Relaxed structures: P63/mmc Mg(0001) on R32 Ni3S2(10-11)

15 cells of Mg(0001) on 8 of Ni3S2(10-11), with [25-70] along [1-210]; the film is strained by +2.5% and −1.5% in the plane and −0.1% along its normal. The learned potential PET-MAD placed the film on the substrate, for up to three pairs of terminations. DFT then relaxed up to 6 Å on each side of the interface, with the rest of the substrate held and the rest of the film rigid, and the same atoms of each slab alone.

The interface (Mg75Ni72S48), relaxed in r2SCAN+rVV10:
195
Lattice="-7.9647 8.0423 0 -8.1207 -8.0423 0 0 0 35.84" pbc="T T F"
S -7.105 -6.992 6.665
S -11.088 -2.97 6.665
S -7.066 -2.97 6.665
S -3.045 -2.97 6.665
S -11.049 1.051 6.665
S -7.027 1.051 6.665
S -3.006 1.051 6.665
S -6.989 5.072 6.665
Ni -9.087 -3.802 6.798
Ni -5.066 -3.802 6.798
Ni -13.069 0.219 6.798
Ni -9.048 0.219 6.798
Ni -5.027 0.219 6.798
Ni -1.005 0.219 6.798
Ni -9.009 4.24 6.798
Ni -4.988 4.24 6.798
Ni -11.044 -4.97 7.657
Ni -7.023 -4.97 7.657
Ni -15.027 -0.949 7.657
Ni -11.005 -0.949 7.657
Ni -6.984 -0.949 7.657
Ni -2.962 -0.949 7.657
Ni -10.966 3.072 7.657
Ni -6.945 3.072 7.657
S -9.02 -4.945 8.688
S -4.999 -4.945 8.688
S -13.003 -0.924 8.688
S -8.981 -0.924 8.688
S -4.96 -0.923 8.688
S -0.939 -0.923 8.688
S -8.942 3.098 8.688
S -4.921 3.098 8.688
Ni -8 -6.933 8.755
Ni -11.982 -2.912 8.755
Ni -7.96 -2.912 8.755
Ni -3.939 -2.912 8.755
Ni -11.943 1.109 8.755
Ni -7.922 1.109 8.755
Ni -3.9 1.109 8.755
Ni -7.883 5.13 8.755
Ni -9.048 -3.977 10.687
Ni -5.027 -3.977 10.687
S -11.036 -2.979 10.733
S -7.015 -2.979 10.733
Ni -13.031 0.044 10.687
Ni -9.009 0.044 10.687
Ni -4.988 0.044 10.687
Ni -0.967 0.044 10.687
S -15.019 1.042 10.733
S -10.997 1.042 10.733
S -6.976 1.042 10.733
S -2.955 1.042 10.733
Ni -8.97 4.065 10.687
Ni -4.949 4.065 10.687
S -10.958 5.063 10.733
S -6.937 5.063 10.733
Ni -11.048 -5.009 11.712
Ni -7.027 -5.009 11.712
Ni -15.03 -0.987 11.712
Ni -11.009 -0.987 11.712
Ni -6.988 -0.988 11.712
Ni -2.966 -0.988 11.712
Ni -10.97 3.034 11.712
Ni -6.949 3.034 11.712
Ni -8.066 -6.984 12.729
S -9.051 -4.988 12.701
Ni -12.059 -2.978 12.748
Ni -8.031 -2.974 12.738
Ni -4.014 -2.963 12.721
S -13.036 -0.983 12.694
S -9.016 -0.983 12.692
S -4.99 -0.954 12.71
S -0.968 -0.96 12.7
Ni -12.02 1.034 12.738
Ni -8.001 1.04 12.741
Ni -3.98 1.063 12.742
S -12.989 3.044 12.696
S -8.974 3.04 12.687
S -4.958 3.064 12.71
Ni -7.961 5.074 12.733
S -7.096 -7.003 14.727
Ni -9.098 -4.005 14.698
Ni -5.066 -3.997 14.667
S -7.041 -3.009 14.726
S -3.052 -2.983 14.707
Ni -13.113 -0.011 14.695
Ni -9.083 -0.031 14.69
Ni -5.046 0.058 14.718
Ni -1.03 0.073 14.672
S -7.052 0.995 14.742
Ni -9.066 4.041 14.665
Ni -5.041 4.068 14.727
S -11.118 -3.026 14.769
S -11.085 0.955 14.753
S -3.036 1.064 14.76
S -7.061 5.042 14.763
Ni -3.01 -0.961 15.731
Ni -11.054 2.96 15.708
Ni -11.115 -5.003 15.822
Ni -7.002 -5.025 15.778
Ni -11.082 -1.069 15.809
Ni -7 -1.027 15.792
Ni -7.056 3.017 15.793
Ni -7.012 7.018 15.809
S -9.08 2.962 16.635
S -9.082 -4.954 16.739
Ni -4.066 -2.965 16.7
S -13.137 -1.026 16.723
S -9.053 -1.04 16.725
S -1.041 -0.861 16.718
S -5.081 3.066 16.728
Ni -8.133 -6.948 16.755
Ni -8.051 -3.013 16.78
S -4.981 -0.955 16.776
Ni -12.153 0.953 16.812
Ni -8.123 0.981 16.757
S -12.953 3.069 16.83
Ni -8.271 5.046 16.82
Ni -12.206 -3.022 16.945
Ni -4.104 1.097 16.865
Mg -6.971 -4.797 18.562
Mg -6.863 -1.514 18.591
Mg -6.451 4.907 18.612
Mg -9.682 -3.109 18.709
Mg -14.692 0.081 18.652
Mg -6.579 1.688 18.674
Mg -1.526 1.429 18.779
Mg -9.502 0.31 18.864
Mg -12.024 -1.354 18.981
Mg -3.916 3.173 18.951
Mg -9.317 3.409 19.017
Mg -9.365 6.321 19.009
Mg -4.082 -0.097 19.109
Mg -4.186 -3.197 19.207
Mg -12.111 1.811 19.175
Mg -7.566 -6.386 21.322
Mg -7.537 -3.142 21.294
Mg -7.486 0.106 21.341
Mg -10.178 -4.774 21.385
Mg -12.863 -3.139 21.437
Mg -10.153 -1.491 21.404
Mg -7.42 3.319 21.378
Mg -7.404 6.493 21.359
Mg -2.133 0.029 21.476
Mg -12.898 0.062 21.517
Mg -10.16 1.731 21.506
Mg -4.816 1.696 21.489
Mg -4.958 -4.762 21.587
Mg -4.914 -1.529 21.56
Mg -10.167 4.885 21.555
Mg -9.439 -6.37 24.01
Mg -6.742 -4.761 24.01
Mg -9.408 -3.153 24.01
Mg -4.046 -3.153 24.01
Mg -12.073 -1.544 24.01
Mg -6.711 -1.544 24.01
Mg -14.738 0.064 24.01
Mg -9.376 0.064 24.01
Mg -4.014 0.064 24.01
Mg -12.042 1.673 24.01
Mg -6.68 1.673 24.01
Mg -9.345 3.281 24.01
Mg -3.983 3.281 24.01
Mg -6.649 4.89 24.01
Mg -9.314 6.498 24.01
Mg -7.601 -6.36 26.6
Mg -10.266 -4.751 26.6
Mg -4.904 -4.751 26.6
Mg -12.931 -3.143 26.6
Mg -7.57 -3.143 26.6
Mg -10.235 -1.534 26.6
Mg -4.873 -1.534 26.6
Mg -12.9 0.074 26.6
Mg -7.538 0.074 26.6
Mg -2.177 0.074 26.6
Mg -10.204 1.683 26.6
Mg -4.842 1.683 26.6
Mg -7.507 3.291 26.6
Mg -10.173 4.9 26.6
Mg -7.476 6.508 26.6
Mg -9.439 -6.37 29.21
Mg -6.742 -4.762 29.21
Mg -9.408 -3.153 29.21
Mg -4.046 -3.154 29.21
Mg -12.073 -1.545 29.21
Mg -6.711 -1.545 29.21
Mg -14.738 0.063 29.21
Mg -9.377 0.063 29.21
Mg -4.015 0.063 29.21
Mg -12.042 1.672 29.21
Mg -6.68 1.672 29.21
Mg -9.345 3.28 29.21
Mg -3.983 3.28 29.21
Mg -6.649 4.889 29.21
Mg -9.314 6.497 29.21

The strained slab of P63/mmc Mg(0001) alone (Mg75), relaxed in r2SCAN+rVV10:
75
Lattice="-7.9647 8.0423 0 -8.1207 -8.0423 0 0 0 24" pbc="T T F"
Mg -9.438 -6.375 6.808
Mg -6.74 -4.768 6.801
Mg -9.406 -3.162 6.81
Mg -4.046 -3.158 6.809
Mg -12.073 -1.552 6.809
Mg -6.711 -1.552 6.805
Mg -14.739 0.056 6.803
Mg -9.378 0.057 6.809
Mg -4.013 0.056 6.807
Mg -12.043 1.666 6.808
Mg -6.682 1.662 6.806
Mg -9.348 3.274 6.811
Mg -3.984 3.274 6.808
Mg -6.648 4.88 6.804
Mg -9.313 6.49 6.807
Mg -7.582 -6.363 9.412
Mg -10.251 -4.757 9.418
Mg -4.886 -4.753 9.417
Mg -12.917 -3.148 9.417
Mg -7.551 -3.148 9.414
Mg -10.218 -1.54 9.416
Mg -4.856 -1.538 9.415
Mg -12.882 0.07 9.418
Mg -7.524 0.07 9.416
Mg -2.158 0.07 9.416
Mg -10.189 1.681 9.415
Mg -4.826 1.676 9.417
Mg -7.492 3.285 9.413
Mg -10.155 4.897 9.417
Mg -7.458 6.507 9.412
Mg -9.44 -6.378 11.999
Mg -6.744 -4.769 11.999
Mg -9.409 -3.161 11.999
Mg -4.047 -3.161 11.999
Mg -12.074 -1.552 11.999
Mg -6.713 -1.552 11.999
Mg -14.74 0.056 11.999
Mg -9.378 0.056 11.999
Mg -4.016 0.056 11.999
Mg -12.043 1.665 11.999
Mg -6.681 1.665 11.999
Mg -9.347 3.273 11.999
Mg -3.985 3.273 11.999
Mg -6.65 4.882 11.999
Mg -9.315 6.49 11.999
Mg -7.602 -6.367 14.589
Mg -10.268 -4.759 14.589
Mg -4.906 -4.759 14.589
Mg -12.933 -3.151 14.589
Mg -7.571 -3.151 14.589
Mg -10.236 -1.542 14.589
Mg -4.875 -1.542 14.589
Mg -12.902 0.066 14.589
Mg -7.54 0.066 14.589
Mg -2.178 0.066 14.589
Mg -10.205 1.675 14.589
Mg -4.843 1.675 14.589
Mg -7.509 3.283 14.589
Mg -10.174 4.892 14.589
Mg -7.478 6.5 14.589
Mg -9.44 -6.378 17.199
Mg -6.744 -4.77 17.199
Mg -9.409 -3.161 17.199
Mg -4.047 -3.161 17.199
Mg -12.075 -1.553 17.199
Mg -6.713 -1.553 17.199
Mg -14.74 0.056 17.199
Mg -9.378 0.055 17.199
Mg -4.016 0.055 17.199
Mg -12.043 1.664 17.199
Mg -6.681 1.664 17.199
Mg -9.347 3.272 17.199
Mg -3.985 3.272 17.199
Mg -6.65 4.881 17.199
Mg -9.316 6.489 17.199
